Relaxed structures from a DFT study of an N vacancy near the interface of Si3N4 on the polar faces of GaN

They can include metastable forms and reference structures, such as a clean host or a free molecule. Learned potentials proposed many of the starting structures, and made any amorphous part.

A periodic cell (Ga75H21N145Si50, charge +2, net moment 1 μB), relaxed in HSE06:
291
Lattice="11.4786 0 0 -0.4415 11.4701 0 -0.2932 -0.2245 23.9293" pbc="T T T"
H 7.244 10.291 0.03
N 10.159 1.232 0.447
N 0.029 6.631 0.542
N 9.184 4.406 0.688
N 6.994 1.967 0.828
N 3.839 2.715 0.838
N 0.762 3.567 0.836
N 6.131 4.983 0.765
N 2.165 8.859 0.841
N 10.536 9.636 0.797
N 4.304 11.089 0.777
N 1.684 0.434 0.87
N 3.055 5.778 0.898
N 8.305 7.358 0.939
N 5.266 8.08 0.909
N 7.416 10.401 1.018
Ga 8.741 2.501 1.245
Ga 9.229 10.974 1.315
Ga 6.528 0.27 1.445
Ga 3.377 0.902 1.448
Ga 0.401 1.684 1.356
Ga 5.689 3.176 1.405
Ga 10.952 4.877 1.411
Ga 4.754 6.263 1.414
Ga 1.778 7.032 1.364
Ga 10.134 7.839 1.351
Ga 0.838 10.183 1.391
Ga 2.58 4.081 1.462
Ga 7.845 5.561 1.457
Ga 3.915 9.34 1.492
Ga 6.999 8.614 1.569
N 0.351 1.744 3.341
N 8.796 2.507 3.276
N 10.965 4.835 3.341
N 10.102 7.847 3.326
N 9.217 10.939 3.306
N 6.531 0.195 3.407
N 3.475 0.948 3.407
N 5.651 3.263 3.374
N 2.566 4 3.412
N 7.873 5.551 3.39
N 4.814 6.318 3.395
N 1.686 7.092 3.36
N 3.907 9.365 3.418
N 0.81 10.123 3.372
N 7.002 8.613 3.482
Ga 7.011 1.997 3.942
Ga 1.68 0.454 3.971
Ga 10.09 1.239 3.985
Ga 3.897 2.734 4.019
Ga 0.799 3.51 3.989
Ga 9.211 4.266 3.972
Ga 6.098 5.029 4.012
Ga 3.02 5.806 3.966
Ga -0.054 6.601 4.011
Ga 8.35 7.334 4.014
Ga 2.119 8.863 4.016
Ga 10.527 9.649 3.97
Ga 7.454 10.432 4
Ga 4.341 11.159 4.05
Ga 5.223 8.085 4.052
N 7.005 1.988 5.931
N 9.213 4.275 5.942
N 3.016 5.806 5.947
N 10.524 9.648 5.948
N 1.684 0.459 5.959
N 10.09 1.224 5.96
N 3.897 2.743 5.978
N 0.803 3.513 5.956
N 6.109 5.031 5.97
N -0.071 6.584 5.976
N 8.338 7.344 5.988
N 5.221 8.097 6.002
N 2.126 8.876 5.974
N 7.451 10.416 5.969
N 4.34 11.16 6.003
Ga 7.876 5.537 6.534
Ga 6.989 8.636 6.546
Ga 6.553 0.214 6.586
Ga 3.441 0.966 6.607
Ga 0.378 1.733 6.609
Ga 8.758 2.489 6.573
Ga 5.666 3.237 6.576
Ga 2.572 4.023 6.584
Ga 10.979 4.786 6.583
Ga 4.774 6.298 6.584
Ga 1.713 7.087 6.582
Ga 10.11 7.882 6.578
Ga 3.886 9.377 6.601
Ga 0.809 10.156 6.606
Ga 9.214 10.917 6.599
N 8.754 2.5 8.541
N 5.662 3.234 8.54
N 7.869 5.559 8.522
N 4.78 6.288 8.546
N 1.71 7.091 8.538
N 6.987 8.631 8.548
N 6.547 0.193 8.564
N 3.444 0.964 8.573
N 0.385 1.729 8.594
N 2.572 4.019 8.554
N 10.986 4.794 8.551
N 10.094 7.905 8.594
N 3.887 9.358 8.553
N 0.809 10.147 8.592
N 9.21 10.912 8.573
Ga 8.317 7.349 8.941
Ga 9.21 4.29 9.115
Ga 6.101 5.008 9.135
Ga -0.049 6.593 9.126
Ga 5.208 8.078 9.123
Ga 10.087 1.233 9.183
Ga 6.988 1.98 9.175
Ga 3.889 2.747 9.201
Ga 0.834 3.511 9.229
Ga 3.003 5.795 9.184
Ga 2.128 8.863 9.21
Ga 7.447 10.416 9.175
Ga 4.315 11.143 9.166
Ga 1.706 0.446 9.266
Ga 10.544 9.704 9.274
N 10.063 1.245 11.129
N 9.192 4.361 11.05
N 6.114 4.973 11.096
N 3.002 5.796 11.138
N -0.06 6.638 11.056
N 5.243 8.034 11.069
N 4.285 11.088 11.11
N 6.995 1.964 11.152
N 3.886 2.757 11.162
N 0.821 3.535 11.232
N 2.142 8.832 11.177
N 7.451 10.385 11.158
N 1.721 0.437 11.252
N 10.559 9.781 11.32
Ga 6.467 0.173 11.721
Ga 8.776 2.548 11.697
Ga 10.966 4.865 11.662
Ga 4.778 6.241 11.714
Ga 6.886 8.683 11.748
Ga 0.355 1.718 11.845
Ga 5.641 3.182 11.787
Ga 7.799 5.449 11.782
Ga 1.709 7.047 11.824
Ga 10.341 7.988 11.825
Ga 3.917 9.291 11.753
Ga 3.49 0.966 11.857
Ga 2.598 4.045 11.929
Ga 9.129 11.03 11.909
Ga 0.986 10.146 12.03
H 3.74 1.099 13.437
H 0.21 1.506 13.384
N 8.957 2.956 13.54
N 6.123 0.004 13.551
N 10.82 5.192 13.588
N 8.123 5.775 13.605
N 5.035 6.068 13.594
N 10.008 7.805 13.635
N 6.993 8.231 13.554
N 1.4 7.138 13.733
N 4.068 8.664 13.731
N 2.945 4.279 13.798
N 9.042 -0.003 13.935
N 5.576 3.115 13.864
H 0.003 4.52 14.017
N 1.577 9.818 13.956
H 6.544 3.365 14.092
Si 9.194 4.562 14.086
H 4.284 9.59 14.13
Si 8.413 7.415 14.153
Si 5.484 7.574 14.199
Si -0.193 6.808 14.294
Si 4.547 4.624 14.368
H 0.465 2.64 14.478
Si 2.39 8.34 14.491
H 9.342 10.984 14.501
Si 5.609 1.326 14.596
Si 6.974 11.192 14.633
Si 8.853 1.726 14.719
N 0.557 3.402 15.151
N 7.273 1.381 15.278
Si 2.18 3.907 15.279
Si 0.905 10.6 15.258
N 1.53 0.805 15.504
N 9.214 4.325 15.743
N 10.681 10.645 15.67
N 3.379 2.739 15.837
N 8.472 7.85 15.842
N 4.667 0.46 15.897
N 10.116 1.836 15.901
N 5.704 7.646 15.893
N 6.599 10.167 15.914
N -0.39 6.777 16.017
N 4.705 4.827 16.087
Si 10.626 3.456 16.184
N 2.814 8.036 16.161
Si -0.089 0.799 16.289
Si 3.029 1.179 16.281
H 9.046 5.099 16.373
N 1.95 5.255 16.399
Si 7.044 8.586 16.448
Si 9.807 7.577 16.908
Si 4.384 7.923 16.901
N 1.293 10.014 16.884
Si 5.28 10.862 16.924
Si 4.537 3.337 16.989
H 6.427 2.056 17.078
Si 3.445 5.391 17.208
Si 0.498 5.741 17.171
Si -0.359 10.191 17.297
N 4.252 9.571 17.51
N 11.074 4.211 17.617
Si 2.517 9.16 17.604
N 5.687 2.348 17.718
H 6.817 6.043 17.843
N 2.592 1.357 17.919
N 10.3 8.91 17.93
N -0.137 0.308 17.998
N 9.402 6.422 18.087
N 4.071 6.696 18.096
N 6.843 0.115 18.169
N 3.497 3.999 18.198
N 7.088 8.765 18.15
H 2.063 0.61 18.342
N 0.604 6.75 18.585
H 8.717 2.146 18.751
Si 7.932 5.985 18.804
Si 2.682 2.723 18.944
Si 7.37 10.361 18.881
N 9.663 2.205 19.112
Si 10.067 3.885 19.062
Si 5.893 1.274 19.159
N 8.364 4.422 19.346
N 2.115 8.844 19.328
Si 10.372 0.681 19.423
Si 10.571 6.51 19.38
N 8.982 10.671 19.489
Si 10.108 9.295 19.638
Si 6.507 8.12 19.723
Si 4.283 6.273 19.827
Si 1.607 7.264 19.939
N 4.982 -0.08 19.951
N 1.317 3.028 19.973
N 3.844 2.276 20.101
N 10.942 4.976 20.076
N 5.431 4.897 20.174
N 7.502 6.855 20.249
N 2.569 5.86 20.264
N 9.894 7.771 20.313
N 4.898 7.922 20.264
N 6.646 9.748 20.316
N 6.41 2.474 20.364
Si 7.116 4.042 20.443
N 2.145 0.319 20.498
Si 1.137 4.656 20.617
N -0.022 9.888 20.575
Si 1.723 10.063 20.572
Si 3.779 0.72 20.8
Si 4.905 3.356 20.759
Si 4.786 9.733 20.802
N 10.996 0.93 21.137
Si 1.137 1.597 21.056
H -0.38 10.697 21.097
N 0.696 7.359 21.543
Si 8.694 7.369 21.473
H 0.151 8.22 21.494
N 3.143 9.885 21.664
Si 7.266 10.088 21.917
N 8.374 0.274 22.148
N 7.365 4.301 22.178
N 0.779 4.828 22.324
N 8.202 8.737 22.325
N 4.519 3.627 22.413
N 9.548 6.023 22.361
N 5.534 10.142 22.4
H 7.567 0.825 22.458
N 4.076 0.934 22.474
Si 9.809 1.254 22.503
N 1.678 2.297 22.541
N 10.123 3.029 22.526
H 5.486 6.115 22.565
Si -0.166 6.231 22.641
Si 8.971 4.393 22.839
Si 5.786 4.719 22.94
Si 3.429 2.401 23.045
Si 0.381 3.349 23.041
Si 4.056 10.824 22.954
H 10.172 9.393 23.707
H 5.018 7.911 23.82
H 1.928 8.636 23.75
H 7.96 7.294 23.859

A periodic cell (Ga75H21N145Si50, charge +1), relaxed in HSE06:
291
Lattice="11.4786 0 0 -0.4415 11.4701 0 -0.2932 -0.2245 23.9293" pbc="T T T"
H 7.254 10.293 0.029
N 10.16 1.231 0.449
N 0.029 6.63 0.541
N 9.184 4.406 0.687
N 6.995 1.965 0.827
N 3.84 2.713 0.839
N 0.762 3.567 0.836
N 6.132 4.981 0.765
N 2.165 8.857 0.846
N 10.537 9.635 0.799
N 4.305 11.086 0.777
N 1.685 0.431 0.869
N 3.056 5.777 0.898
N 8.306 7.357 0.936
N 5.266 8.078 0.909
N 7.419 10.4 1.017
Ga 8.741 2.5 1.253
Ga 9.231 10.972 1.325
Ga 0.402 1.682 1.36
Ga 5.69 3.174 1.411
Ga 10.951 4.876 1.417
Ga 4.755 6.261 1.423
Ga 1.777 7.03 1.371
Ga 10.135 7.839 1.355
Ga 0.839 10.181 1.4
Ga 6.53 0.267 1.45
Ga 3.378 0.901 1.453
Ga 2.582 4.08 1.467
Ga 7.846 5.56 1.46
Ga 3.917 9.337 1.498
Ga 7 8.613 1.57
N 0.352 1.742 3.342
N 8.798 2.506 3.279
N 10.964 4.834 3.344
N 10.103 7.844 3.323
N 9.218 10.935 3.311
N 6.534 0.191 3.409
N 3.476 0.946 3.408
N 5.653 3.261 3.377
N 2.567 3.998 3.413
N 7.874 5.549 3.386
N 4.816 6.315 3.398
N 1.685 7.088 3.363
N 3.909 9.361 3.421
N 0.81 10.12 3.377
N 7.003 8.61 3.476
Ga 1.681 0.451 3.981
Ga 10.09 1.237 3.992
Ga 7.012 1.994 3.952
Ga 3.9 2.732 4.026
Ga 0.8 3.509 3.996
Ga 9.209 4.268 3.986
Ga 6.103 5.028 4.025
Ga 3.021 5.804 3.976
Ga -0.057 6.601 4.025
Ga 8.35 7.332 4.021
Ga 2.12 8.86 4.023
Ga 10.527 9.642 3.985
Ga 7.454 10.424 4.014
Ga 5.229 8.082 4.064
Ga 4.343 11.156 4.056
N 7.006 1.982 5.933
N 9.209 4.278 5.949
N 3.016 5.803 5.949
N 1.685 0.454 5.962
N 10.09 1.222 5.962
N 3.9 2.74 5.981
N 0.804 3.51 5.957
N 6.117 5.031 5.976
N -0.077 6.586 5.983
N 8.339 7.341 5.973
N 5.229 8.093 6.007
N 2.129 8.872 5.977
N 10.522 9.637 5.957
N 7.452 10.405 5.975
N 4.341 11.156 6.005
Ga 6.557 0.205 6.595
Ga 3.443 0.962 6.616
Ga 0.378 1.729 6.617
Ga 8.759 2.49 6.581
Ga 5.671 3.237 6.586
Ga 2.574 4.02 6.592
Ga 10.978 4.785 6.59
Ga 7.882 5.557 6.574
Ga 4.777 6.294 6.593
Ga 1.709 7.083 6.59
Ga 10.087 7.873 6.621
Ga 7.006 8.616 6.587
Ga 3.892 9.37 6.609
Ga 0.808 10.149 6.615
Ga 9.214 10.912 6.608
N 8.755 2.497 8.542
N 5.666 3.229 8.543
N 10.99 4.788 8.55
N 7.876 5.575 8.538
N 4.78 6.281 8.546
N 1.709 7.087 8.539
N 6.549 0.187 8.565
N 3.446 0.96 8.578
N 0.387 1.724 8.596
N 2.575 4.014 8.556
N 10.075 7.896 8.61
N 7 8.613 8.558
N 3.89 9.352 8.554
N 0.811 10.142 8.594
N 9.212 10.91 8.574
Ga 9.207 4.294 9.119
Ga 6.112 5.007 9.146
Ga -0.056 6.594 9.13
Ga 5.219 8.072 9.131
Ga 10.086 1.229 9.189
Ga 6.99 1.973 9.183
Ga 3.894 2.745 9.21
Ga 0.835 3.508 9.234
Ga 3.005 5.793 9.19
Ga 8.31 7.345 9.198
Ga 2.131 8.857 9.217
Ga 7.446 10.4 9.184
Ga 4.319 11.137 9.172
Ga 1.706 0.44 9.274
Ga 10.543 9.69 9.278
N 9.195 4.364 11.048
N 10.06 1.245 11.132
N 6.135 4.976 11.101
N 2.999 5.795 11.14
N -0.068 6.636 11.056
N 5.258 8.024 11.07
N 4.287 11.081 11.111
N 6.997 1.947 11.155
N 3.898 2.755 11.168
N 0.826 3.528 11.234
N 2.153 8.828 11.178
N 7.449 10.355 11.159
N 1.721 0.427 11.258
N 10.555 9.761 11.318
Ga 6.481 0.138 11.719
Ga 8.77 2.563 11.691
Ga 10.966 4.861 11.653
Ga 7.847 5.6 11.7
Ga 4.787 6.236 11.705
Ga 7.014 8.542 11.665
Ga 3.943 9.275 11.747
Ga 0.353 1.71 11.846
Ga 5.665 3.196 11.781
Ga 1.692 7.05 11.818
Ga 10.212 7.945 11.767
Ga 3.497 0.959 11.858
Ga 2.604 4.043 11.925
Ga 9.123 11.015 11.885
Ga 0.966 10.121 12.019
H 3.747 1.106 13.44
H 0.211 1.51 13.387
N 8.953 2.953 13.536
N 6.995 8.248 13.546
N 6.116 0.004 13.55
N 10.809 5.197 13.579
N 8.109 5.782 13.584
N 5.026 6.079 13.594
N 9.996 7.811 13.618
N 1.398 7.136 13.732
N 4.065 8.668 13.729
N 2.948 4.277 13.797
N 9.036 -0.001 13.932
N 5.577 3.121 13.866
H -0.008 4.529 14.01
N 1.572 9.816 13.956
H 6.545 3.372 14.092
Si 9.171 4.57 14.06
Si 8.402 7.415 14.144
H 4.278 9.598 14.119
Si 5.495 7.59 14.179
Si -0.207 6.821 14.271
Si 4.55 4.633 14.361
H 0.458 2.651 14.464
Si 2.388 8.338 14.481
H 9.334 10.982 14.489
Si 5.609 1.33 14.585
Si 6.969 11.187 14.624
Si 8.847 1.722 14.709
N 0.554 3.404 15.147
N 7.269 1.378 15.277
Si 2.178 3.909 15.273
Si 0.903 10.599 15.254
N 1.528 0.805 15.505
N 9.208 4.334 15.724
N 10.679 10.648 15.671
N 3.372 2.741 15.841
N 8.469 7.852 15.841
N 4.665 0.464 15.897
N 10.109 1.84 15.898
N 5.701 7.65 15.884
N 6.598 10.171 15.917
N -0.393 6.784 16.006
N 4.703 4.829 16.086
Si 10.616 3.464 16.166
N 2.811 8.038 16.159
Si -0.093 0.805 16.282
Si 3.027 1.179 16.279
H 9.041 5.111 16.348
N 1.948 5.255 16.399
Si 7.041 8.587 16.438
Si 9.804 7.58 16.897
Si 4.384 7.925 16.89
N 1.291 10.019 16.886
Si 5.278 10.864 16.916
Si 4.534 3.338 16.984
H 6.418 2.052 17.069
Si 3.443 5.392 17.203
Si 0.492 5.747 17.156
Si -0.36 10.196 17.294
N 4.251 9.573 17.509
N 11.064 4.215 17.605
Si 2.516 9.16 17.596
N 5.686 2.35 17.715
H 6.813 6.047 17.84
N 2.593 1.356 17.921
N 10.299 8.913 17.927
N -0.141 0.312 17.997
N 9.4 6.428 18.083
N 4.069 6.698 18.092
N 7.086 8.766 18.147
N 6.843 0.117 18.168
N 3.497 4.001 18.199
H 2.056 0.613 18.338
N 0.602 6.75 18.579
H 8.728 2.144 18.712
Si 7.93 5.989 18.797
Si 2.68 2.725 18.941
Si 7.369 10.361 18.875
N 9.658 2.208 19.113
Si 10.064 3.888 19.051
Si 5.896 1.276 19.153
N 8.36 4.426 19.34
N 2.114 8.844 19.325
Si 10.37 0.683 19.419
Si 10.569 6.512 19.373
N 8.98 10.672 19.489
Si 10.108 9.296 19.632
Si 6.505 8.122 19.716
Si 4.28 6.275 19.819
N 4.981 -0.075 19.95
Si 1.604 7.264 19.932
N 1.311 3.029 19.969
N 3.833 2.282 20.109
N 10.938 4.977 20.07
N 5.429 4.9 20.174
N 7.5 6.857 20.245
N 2.566 5.861 20.26
N 9.894 7.772 20.311
N 4.897 7.923 20.262
N 6.644 9.75 20.312
N 6.406 2.477 20.361
Si 7.114 4.045 20.439
N 2.143 0.319 20.499
Si 1.131 4.657 20.612
N -0.023 9.889 20.573
Si 1.722 10.062 20.569
Si 3.778 0.724 20.8
Si 4.902 3.359 20.757
Si 4.785 9.736 20.798
N 10.994 0.932 21.136
Si 1.135 1.598 21.053
H -0.381 10.699 21.093
N 0.695 7.359 21.541
Si 8.693 7.369 21.468
H 0.149 8.218 21.491
N 3.143 9.886 21.662
Si 7.264 10.088 21.914
N 8.374 0.274 22.151
N 7.365 4.301 22.176
N 0.776 4.827 22.32
N 8.201 8.738 22.321
N 4.52 3.627 22.413
N 9.547 6.023 22.359
N 5.533 10.143 22.397
H 7.569 0.821 22.473
N 4.075 0.933 22.474
Si 9.809 1.253 22.505
N 1.677 2.298 22.539
N 10.123 3.029 22.526
H 5.486 6.113 22.565
Si -0.167 6.232 22.641
Si 8.971 4.393 22.839
Si 5.786 4.717 22.942
Si 3.429 2.401 23.046
Si 0.38 3.35 23.042
Si 4.056 10.823 22.954
H 10.175 9.395 23.71
H 5.015 7.905 23.821
H 1.926 8.635 23.756
H 7.962 7.291 23.856

A periodic cell (Ga75H21N145Si50, net moment 1 μB), relaxed in HSE06:
291
Lattice="11.4786 0 0 -0.4415 11.4701 0 -0.2932 -0.2245 23.9293" pbc="T T T"
H 7.256 10.288 0.026
N 10.159 1.223 0.447
N 0.026 6.624 0.541
N 9.181 4.399 0.684
N 6.991 1.955 0.819
N 3.835 2.707 0.837
N 0.76 3.56 0.833
N 6.128 4.974 0.764
N 2.161 8.85 0.848
N 10.535 9.628 0.799
N 4.301 11.079 0.776
N 1.681 0.422 0.865
N 3.05 5.771 0.89
N 8.302 7.35 0.932
N 5.261 8.071 0.905
N 7.417 10.393 1.015
Ga 8.737 2.491 1.252
Ga 9.229 10.963 1.33
Ga 0.4 1.675 1.362
Ga 5.687 3.164 1.408
Ga 10.949 4.869 1.417
Ga 4.748 6.254 1.422
Ga 1.774 7.022 1.376
Ga 10.131 7.832 1.358
Ga 0.835 10.174 1.406
Ga 6.528 0.259 1.452
Ga 3.373 0.893 1.454
Ga 2.579 4.075 1.468
Ga 7.842 5.553 1.46
Ga 3.913 9.33 1.5
Ga 6.996 8.606 1.568
N 0.35 1.734 3.34
N 8.794 2.493 3.27
N 10.963 4.827 3.34
N 10.098 7.835 3.321
N 9.216 10.924 3.312
N 6.53 0.18 3.407
N 3.471 0.935 3.406
N 5.647 3.249 3.369
N 2.563 3.991 3.411
N 7.869 5.538 3.381
N 4.808 6.309 3.393
N 1.68 7.081 3.364
N 3.905 9.352 3.421
N 0.805 10.111 3.379
N 6.998 8.6 3.471
Ga 1.676 0.441 3.99
Ga 10.088 1.225 3.996
Ga 7.008 1.983 3.953
Ga 3.894 2.722 4.028
Ga 0.796 3.501 4.001
Ga 9.207 4.256 3.98
Ga 6.094 5.017 4.02
Ga 3.015 5.798 3.986
Ga -0.064 6.595 4.033
Ga 8.345 7.322 4.024
Ga 2.117 8.851 4.033
Ga 10.523 9.629 3.997
Ga 7.451 10.411 4.021
Ga 5.227 8.073 4.07
Ga 4.339 11.146 4.061
N 7.001 1.97 5.926
N 9.211 4.259 5.93
N 1.679 0.443 5.965
N 10.089 1.208 5.958
N 3.891 2.728 5.977
N 0.801 3.502 5.957
N 6.1 5.016 5.959
N 3.008 5.798 5.953
N -0.087 6.581 5.985
N 8.331 7.323 5.964
N 5.228 8.084 6.007
N 2.126 8.863 5.982
N 10.517 9.619 5.963
N 7.45 10.389 5.977
N 4.337 11.145 6.004
Ga 6.555 0.192 6.6
Ga 3.439 0.951 6.623
Ga 0.375 1.722 6.625
Ga 8.756 2.477 6.58
Ga 5.665 3.224 6.585
Ga 2.57 4.013 6.601
Ga 10.972 4.78 6.596
Ga 7.872 5.532 6.556
Ga 4.773 6.287 6.602
Ga 1.697 7.076 6.606
Ga 10.066 7.857 6.65
Ga 7.008 8.597 6.608
Ga 3.892 9.357 6.622
Ga 0.8 10.136 6.63
Ga 9.212 10.898 6.62
N 8.752 2.476 8.531
N 5.653 3.208 8.534
N 10.986 4.789 8.548
N 7.858 5.515 8.483
N 4.774 6.278 8.548
N 6.548 0.174 8.56
N 3.441 0.949 8.577
N 0.387 1.723 8.597
N 2.572 4.012 8.559
N 1.693 7.084 8.55
N 10.034 7.878 8.626
N 7.01 8.592 8.567
N 3.894 9.34 8.563
N 0.805 10.133 8.601
N 9.216 10.901 8.577
Ga 9.201 4.277 9.109
Ga 6.102 4.987 9.145
Ga 10.085 1.221 9.193
Ga 6.986 1.962 9.184
Ga 3.886 2.736 9.214
Ga 0.828 3.512 9.24
Ga 2.999 5.796 9.203
Ga -0.081 6.604 9.161
Ga 5.235 8.064 9.157
Ga 2.132 8.853 9.231
Ga 7.45 10.384 9.191
Ga 4.319 11.129 9.178
Ga 1.702 0.434 9.285
Ga 8.266 7.264 9.271
Ga 10.534 9.671 9.307
N 9.196 4.352 11.031
N 10.066 1.267 11.13
N 6.098 4.944 11.092
N 2.992 5.82 11.149
N -0.115 6.689 11.08
N 5.317 8.036 11.091
N 4.29 11.085 11.114
N 6.99 1.951 11.151
N 3.884 2.755 11.169
N 0.822 3.554 11.233
N 2.173 8.84 11.187
N 7.453 10.397 11.153
N 1.735 0.453 11.264
N 10.611 9.825 11.337
Ga 10.951 4.897 11.642
Ga 7.837 5.657 11.587
Ga 6.487 0.142 11.716
Ga 8.765 2.575 11.684
Ga 4.802 6.245 11.702
Ga 7.141 8.547 11.679
Ga 3.975 9.268 11.748
Ga 0.356 1.731 11.841
Ga 5.655 3.195 11.776
Ga 1.658 7.072 11.819
Ga 10.062 8.025 11.778
Ga 3.505 0.966 11.857
Ga 2.602 4.063 11.921
Ga 9.141 11.027 11.87
Ga 0.976 10.136 12.019
H 3.786 1.118 13.446
H 0.213 1.534 13.384
N 6.114 -0.001 13.55
N 8.942 2.963 13.532
N 8.128 5.813 13.514
N 10.812 5.211 13.574
N 5.032 6.084 13.598
N 7.003 8.27 13.572
N 1.413 7.138 13.743
N 10.028 7.85 13.668
N 4.074 8.671 13.737
N 2.951 4.277 13.799
N 9.031 0.013 13.934
N 5.574 3.121 13.868
H -0.005 4.543 13.995
Si 9.162 4.593 14.024
N 1.589 9.826 13.966
H 6.546 3.369 14.083
Si 8.423 7.427 14.131
H 4.29 9.604 14.118
Si 5.508 7.596 14.177
Si -0.2 6.838 14.27
Si 4.555 4.637 14.356
H 0.451 2.667 14.452
Si 2.398 8.344 14.48
H 9.331 10.993 14.482
Si 5.598 1.327 14.572
Si 6.969 11.187 14.621
Si 8.836 1.73 14.701
N 0.554 3.408 15.147
N 7.258 1.38 15.276
Si 2.178 3.91 15.27
Si 0.903 10.603 15.256
N 1.524 0.81 15.509
N 9.201 4.357 15.697
N 10.678 10.655 15.674
N 3.368 2.74 15.845
N 8.466 7.836 15.85
N 4.661 0.461 15.899
N 10.099 1.851 15.897
N 5.699 7.648 15.89
N 6.601 10.172 15.922
N -0.383 6.78 16.016
Si 10.603 3.479 16.147
N 4.705 4.826 16.087
N 2.811 8.041 16.168
Si -0.1 0.815 16.277
Si 3.026 1.178 16.279
H 9.038 5.136 16.319
N 1.95 5.249 16.407
Si 7.043 8.582 16.432
Si 9.809 7.576 16.892
Si 4.384 7.926 16.892
N 1.291 10.027 16.894
Si 5.278 10.863 16.912
Si 4.534 3.335 16.981
H 6.409 2.04 17.059
Si 3.448 5.389 17.203
Si 0.492 5.745 17.155
Si -0.363 10.202 17.293
N 4.252 9.574 17.517
N 11.05 4.215 17.598
Si 2.516 9.161 17.592
N 5.686 2.346 17.715
H 6.81 6.05 17.84
N 2.596 1.353 17.924
N 10.304 8.913 17.928
N -0.147 0.318 17.997
N 9.401 6.431 18.088
N 4.071 6.695 18.095
N 7.085 8.764 18.147
N 6.846 0.116 18.17
N 3.503 3.999 18.203
H 2.051 0.611 18.336
N 0.603 6.742 18.587
H 8.735 2.138 18.681
Si 7.93 5.99 18.794
Si 2.68 2.724 18.939
Si 7.369 10.357 18.873
Si 10.058 3.886 19.043
Si 5.902 1.273 19.149
N 9.648 2.206 19.119
N 8.354 4.425 19.336
N 2.114 8.841 19.327
Si 10.365 0.683 19.417
Si 10.568 6.508 19.373
N 8.979 10.669 19.491
Si 10.109 9.293 19.629
Si 6.504 8.121 19.713
Si 4.278 6.273 19.818
Si 1.604 7.261 19.933
N 4.981 -0.073 19.951
N 1.306 3.026 19.965
N 3.821 2.285 20.12
N 10.932 4.97 20.069
N 5.427 4.899 20.178
N 7.499 6.856 20.245
N 2.566 5.858 20.265
N 9.896 7.771 20.314
N 4.897 7.921 20.264
N 6.642 9.749 20.311
N 6.4 2.477 20.36
Si 7.11 4.044 20.435
N 2.142 0.315 20.501
Si 1.126 4.652 20.609
N -0.023 9.886 20.575
Si 1.722 10.058 20.568
Si 3.776 0.723 20.799
Si 4.898 3.358 20.757
Si 4.785 9.735 20.796
Si 1.133 1.596 21.049
N 10.992 0.93 21.135
H -0.381 10.697 21.092
N 0.695 7.356 21.546
Si 8.692 7.368 21.466
H 0.148 8.214 21.495
N 3.142 9.882 21.662
Si 7.263 10.085 21.912
N 8.371 0.271 22.15
N 7.363 4.297 22.174
N 0.771 4.822 22.318
N 8.199 8.735 22.32
N 4.518 3.623 22.415
N 9.544 6.019 22.358
N 5.532 10.14 22.396
H 7.568 0.817 22.478
N 4.073 0.929 22.475
Si 9.808 1.248 22.505
N 1.675 2.295 22.536
N 10.121 3.024 22.526
H 5.487 6.109 22.566
Si -0.169 6.228 22.642
Si 8.969 4.389 22.838
Si 5.785 4.712 22.942
Si 3.426 2.396 23.045
Si 0.378 3.345 23.041
Si 4.054 10.818 22.954
H 10.174 9.389 23.71
H 5.008 7.9 23.816
H 1.92 8.627 23.757
H 7.96 7.283 23.852
